Relaxed crystal structures

Na2SrMnV2O8 (P21/c), relaxed in r2SCAN+U:
{"group": "P2_1/c", "cell": {"a": 13.763, "b": 5.542, "c": 9.631, "beta": 90.06}, "sites": [["Na", "4e", 0.084, 0.0308, 0.3182], ["Na", "4e", 0.415, 0.5282, 0.1489], ["Sr", "4e", 0.2493, 0.567, 0.4582], ["Mn", "2a", 0, 0, 0], ["Mn", "2b", 0.5, 0, 0], ["V", "4e", 0.1363, 0.0215, 0.6467], ["V", "4e", 0.3632, 0.0387, 0.3159], ["O", "4e", 0.0733, 0.0155, 0.8011], ["O", "4e", 0.0852, 0.6853, 0.0352], ["O", "4e", 0.1244, 0.1888, 0.0823], ["O", "4e", 0.246, 0.0223, 0.3639], ["O", "4e", 0.2515, 0.5604, 0.1831], ["O", "4e", 0.3801, 0.0009, 0.1395], ["O", "4e", 0.4091, 0.1849, 0.8626], ["O", "4e", 0.4263, 0.6784, 0.9074]]}
